Relaxed crystal structures

ErSeI (Pmmn), relaxed in rev-vdW-DF2:
{"group": "Pmmn", "origin": 2, "cell": {"a": 4.159, "b": 5.594, "c": 8.772}, "sites": [["Er", "2a", 0.25, 0.25, 0.1243], ["Se", "2b", 0.25, 0.75, 0.0954], ["I", "2b", 0.25, 0.75, 0.6288]]}

HfNI (Pmmn), relaxed in rev-vdW-DF2:
{"group": "Pmmn", "origin": 2, "cell": {"a": 3.705, "b": 4.112, "c": 9.4}, "sites": [["Hf", "2a", 0.25, 0.25, 0.0885], ["N", "2b", 0.25, 0.75, 0.0281], ["I", "2b", 0.25, 0.75, 0.6681]]}

LuSI (Pmmn), relaxed in rev-vdW-DF2:
{"group": "Pmmn", "origin": 2, "cell": {"a": 4.053, "b": 5.251, "c": 9.069}, "sites": [["Lu", "2a", 0.25, 0.25, 0.1177], ["S", "2b", 0.25, 0.75, 0.076], ["I", "2b", 0.25, 0.75, 0.642]]}

LaTeI (Pmmn), relaxed in rev-vdW-DF2:
{"group": "Pmmn", "origin": 2, "cell": {"a": 4.634, "b": 6.336, "c": 8.712}, "sites": [["La", "2a", 0.25, 0.25, 0.1506], ["Te", "2b", 0.25, 0.75, 0.1073], ["I", "2b", 0.25, 0.75, 0.5993]]}

YTeBr (Pmmn), relaxed in rev-vdW-DF2:
{"group": "Pmmn", "origin": 2, "cell": {"a": 4.198, "b": 6.075, "c": 8.103}, "sites": [["Y", "2a", 0.25, 0.25, 0.1496], ["Te", "2b", 0.25, 0.75, 0.1289], ["Br", "2b", 0.25, 0.75, 0.619]]}

HgIBr (Pmmn), relaxed in rev-vdW-DF2:
{"group": "Pmmn", "origin": 2, "cell": {"a": 4.26, "b": 4.441, "c": 11.684}, "sites": [["Hg", "2a", 0.25, 0.25, 0.234], ["Br", "2b", 0.25, 0.75, 0.9062], ["I", "2b", 0.25, 0.75, 0.3845]]}

AlTeI (Pmmn), relaxed in rev-vdW-DF2:
{"group": "Pmmn", "origin": 2, "cell": {"a": 4.129, "b": 4.133, "c": 12.491}, "sites": [["Al", "2a", 0.25, 0.25, 0.2344], ["Te", "2b", 0.25, 0.75, 0.8867], ["I", "2b", 0.25, 0.75, 0.3795]]}

HgICl (Pmmn), relaxed in rev-vdW-DF2:
{"group": "Pmmn", "origin": 2, "cell": {"a": 4.283, "b": 4.539, "c": 10.425}, "sites": [["Hg", "2a", 0.25, 0.25, 0.2123], ["Cl", "2b", 0.25, 0.75, 0.9243], ["I", "2b", 0.25, 0.75, 0.3741]]}
